Relaxed surfaces of Se6Ge2Pb3 (R-3c)

Miller indices refer to the conventional cell with roughly a = 11.9 Å, c = 14.9 Å. A slab's termination, or an adsorbate's site, needn't be the most stable one. Unless it was free, the lattice is the bulk crystal's, which may come from another functional.

A (01-12) slab (8 Ge, 12 Pb and 24 Se atoms), relaxed in r2SCAN:
44
Lattice="8.5944 0 0 0 12.0061 0 0 0 26.3526" pbc="T T F"
Se 5.761 0.998 7.248
Se 1.464 5.005 7.248
Pb 3.495 2.368 8.241
Pb 7.793 3.635 8.241
Se 3.39 8.138 8.415
Se 7.688 9.871 8.415
Ge 6.911 0 9.011
Ge 2.614 6.003 9.011
Se 0.356 1.219 9.391
Se 4.653 4.784 9.391
Pb 6.177 7.998 9.964
Pb 1.88 10.011 9.964
Se 3.66 1.408 10.903
Se 7.957 4.595 10.903
Ge 5.565 0.014 11.112
Ge 1.267 5.989 11.112
Se 0.483 8.165 11.593
Se 4.78 9.844 11.593
Pb 0.648 2.061 12.227
Pb 4.945 3.942 12.227
Se 6.724 0.843 12.985
Se 2.427 5.16 12.985
Se 5.75 6.846 13.367
Se 1.453 11.163 13.367
Pb 3.233 8.064 14.126
Pb 7.53 9.945 14.126
Se 3.398 2.162 14.76
Se 7.695 3.841 14.76
Ge 6.91 6.017 15.241
Ge 2.613 11.992 15.241
Se 0.221 7.411 15.45
Se 4.518 10.598 15.45
Pb 6.298 1.995 16.389
Pb 2 4.008 16.389
Se 3.524 7.222 16.962
Se 7.822 10.787 16.962
Ge 1.266 0 17.341
Ge 5.564 6.003 17.341
Se 0.49 2.135 17.938
Se 4.787 3.868 17.938
Pb 0.385 8.371 18.112
Pb 4.682 9.638 18.112
Se 6.714 7.001 19.104
Se 2.416 11.008 19.104

A (10-14) slab (12 Ge, 18 Pb and 36 Se atoms), relaxed in r2SCAN:
66
Lattice="12.0061 0 0 0 14.7652 0 0 0 26.7265" pbc="T T F"
Se 1.221 5.13 7.273
Se 10.786 12.513 7.273
Se 9.748 3.537 7.885
Se 2.258 10.92 7.885
Se 1.002 1.556 8.383
Se 11.004 8.938 8.383
Pb 10.45 0.183 8.57
Ge 11.976 3.715 8.601
Pb 1.556 7.565 8.57
Ge 0.03 11.098 8.601
Pb 7.991 3.643 10.036
Pb 4.015 11.025 10.036
Se 4.747 2.495 10.696
Se 7.259 9.877 10.696
Pb 2.101 0.713 10.899
Pb 9.905 8.095 10.899
Ge 11.996 4.429 10.986
Ge 0.01 11.812 10.986
Se 0.701 6.684 11.154
Se 11.305 14.066 11.154
Se 8.175 0.975 11.296
Se 3.831 8.357 11.296
Se 9.863 4.348 12.02
Se 2.143 11.731 12.02
Se 6.9 6.35 12.053
Se 5.107 13.733 12.053
Ge 5.976 1.148 12.184
Pb 3.886 4.824 12.178
Ge 6.031 8.53 12.184
Pb 8.12 12.207 12.178
Se 1.365 3.058 12.369
Se 10.641 10.441 12.369
Pb 10.236 1.554 13.363
Pb 1.77 8.937 13.363
Se 1.365 0.05 14.358
Se 10.641 7.433 14.358
Ge 5.976 1.96 14.542
Pb 8.12 5.666 14.548
Ge 6.031 9.343 14.542
Pb 3.886 13.049 14.548
Se 5.107 4.14 14.673
Se 2.143 6.142 14.706
Se 6.9 11.523 14.673
Se 9.863 13.525 14.706
Se 8.175 2.133 15.431
Se 3.831 9.516 15.431
Se 11.305 3.807 15.573
Se 0.701 11.189 15.573
Ge 0.01 6.061 15.741
Ge 11.996 13.444 15.741
Pb 2.101 2.395 15.828
Pb 9.905 9.778 15.828
Se 4.747 0.613 16.03
Se 7.259 7.996 16.03
Pb 4.015 6.848 16.691
Pb 7.991 14.23 16.691
Ge 0.03 6.775 18.126
Ge 11.976 14.158 18.126
Pb 10.45 2.925 18.156
Pb 1.556 10.308 18.156
Se 1.002 1.552 18.344
Se 11.004 8.935 18.344
Se 2.258 6.953 18.842
Se 9.748 14.336 18.842
Se 10.786 5.36 19.454
Se 1.221 12.743 19.454

A (11-23) slab (12 Ge, 18 Pb and 36 Se atoms), relaxed in r2SCAN:
66
Lattice="8.5944 0 0 -0.2084 19.0292 0 0 0 30.139" pbc="T T F"
Se 5.54 0.676 7.332
Pb 3.406 2.231 7.822
Se 0.257 1.885 9.199
Ge 6.889 0.57 9.265
Se 7.43 17.364 9.404
Se 1.321 12.41 9.784
Se 3.221 15.749 9.824
Se 3.777 2.773 10.436
Pb 1.64 18.048 10.644
Se 5.679 8.651 11.124
Ge 2.458 13.936 11.121
Ge 5.492 1.321 11.173
Pb 7.64 11.51 11.179
Pb 5.805 16.148 11.41
Pb 3.383 10.245 11.6
Pb 0.648 3.257 11.674
Se 4.489 12.917 11.895
Se 4.403 18.461 12.3
Se 6.683 2.568 12.785
Se 0.443 16.896 12.924
Ge 6.84 8.35 13.119
Se 0.254 9.663 13.084
Ge 1.112 14.647 13.1
Se 7.709 6.168 13.271
Se 7.754 13.335 13.326
Se 1.43 1.182 13.566
Se 3.209 4.57 13.816
Se 3.554 10.197 14.418
Pb 7.416 0.258 14.641
Pb 1.806 6.846 14.909
Pb 4.822 13.125 14.888
Ge 2.526 2.697 15.045
Se 5.525 16.236 14.968
Ge 5.443 8.941 15.094
Pb 6.163 4.792 15.23
Se 2.236 14.431 15.171
Pb 2.939 17.543 15.251
Pb 0.553 11.38 15.498
Se 4.415 1.441 15.721
Se 4.761 7.068 16.323
Se 6.539 10.456 16.573
Se 0.006 17.332 16.813
Se 0.26 5.47 16.868
Ge 1.129 3.288 17.02
Ge 6.649 16.02 17.039
Se 7.715 1.975 17.055
Se 7.318 13.771 17.215
Se 1.286 9.07 17.354
Se 3.358 12.207 17.839
Se 3.272 17.75 18.244
Pb 4.586 1.393 18.539
Pb 7.321 8.381 18.465
Pb 1.955 14.519 18.729
Pb 0.329 0.128 18.96
Se 2.29 2.987 19.015
Ge 2.477 10.317 18.966
Ge 5.303 16.731 19.018
Pb 6.121 12.619 19.495
Se 4.192 8.865 19.703
Se 4.54 14.919 20.315
Se 6.44 18.257 20.355
Se 0.331 13.304 20.735
Se 7.712 9.753 20.94
Ge 1.08 11.068 20.874
Pb 4.563 9.407 22.317
Se 2.429 10.962 22.807

A (01-15) slab (16 Ge, 24 Pb and 48 Se atoms), relaxed in r2SCAN with the first 52 atoms held:
88
Lattice="12.0061 0 0 6.003 18.0588 0 0 0 29.8336" pbc="T T F"
Ge 12.006 8.802 11.524
Se 5.155 14.545 11.598
Se 9.829 1.931 11.737
Pb 14.084 12.608 11.71
Se 8.181 12.336 12.246
Pb 3.925 1.658 12.273
Se 6.851 17.78 12.385
Ge 6.003 5.464 12.458
Pb 7.849 9.153 12.723
Se 4.673 10.926 12.659
Se 4.673 7.381 12.786
Ge 6.003 12.843 12.987
Se 6.851 0.527 13.061
Se 8.181 5.971 13.2
Pb 15.931 16.648 13.173
Pb 2.078 5.699 13.736
Se 9.829 16.376 13.709
Se 5.155 3.761 13.847
Ge 12.006 9.505 13.921
Se 13.336 14.967 14.122
Se 13.336 11.421 14.249
Pb 10.16 13.194 14.185
Ge 12.006 16.883 14.45
Se 11.158 4.568 14.524
Pb 8.081 2.63 14.635
Se 9.829 10.012 14.662
Se 2.177 2.358 15.171
Pb 3.925 9.74 15.198
Se 12.854 7.802 15.31
Ge 6.003 13.545 15.384
Se 10.677 0.949 15.585
Pb 7.849 17.235 15.648
Se 16.68 15.462 15.712
Ge 12.006 2.865 15.913
Se 6.851 8.608 15.986
Pb 9.928 6.671 16.098
Se 8.181 14.052 16.125
Se 3.826 6.399 16.634
Pb 14.084 13.78 16.661
Se 5.155 11.843 16.773
Ge 12.006 17.586 16.847
Se 7.333 4.989 17.047
Pb 4.157 3.216 17.111
Se 7.333 1.444 17.174
Ge 6.003 6.906 17.375
Se 11.158 12.649 17.449
Se 3.826 0.034 17.588
Pb 8.081 10.712 17.561
Se 14.184 10.439 18.097
Pb 15.931 17.821 18.124
Se 12.854 15.883 18.236
Ge 12.006 3.568 18.309
Se 12.784 2.648 7.371
Se 9.923 0.163 8.004
Se 7.579 17.07 8.402
Ge 12.084 0.806 8.615
Se 5.069 6.529 8.742
Pb 2.345 4.243 8.959
Se 8.175 4.453 9.161
Pb 8.102 1.492 9.568
Se 4.804 2.778 9.701
Ge 5.996 4.825 10.04
Se 12.88 10.589 10.232
Pb 3.666 8.339 10.336
Se 9.843 8.292 10.752
Pb 7.78 15.706 10.751
Ge 12.031 1.462 10.996
Se 13.276 6.84 11.114
Pb 10.063 5.202 11.192
Se 1.439 3.312 11.5
Se 10.567 9.058 18.334
Pb 13.949 7.168 18.641
Se 10.736 5.53 18.719
Ge 11.981 10.908 18.837
Se 2.163 4.078 19.082
Pb 10.229 14.722 19.083
Pb 8.34 4.031 19.498
Se 11.132 1.781 19.602
Ge 6.01 7.545 19.794
Se 7.203 9.592 20.132
Pb 3.904 10.878 20.266
Se 3.831 7.917 20.673
Pb 9.661 8.127 20.875
Se 6.937 5.841 21.091
Ge 11.928 11.564 21.218
Se 10.43 13.359 21.432
Se 14.09 12.207 21.829
Se 11.228 9.722 22.462
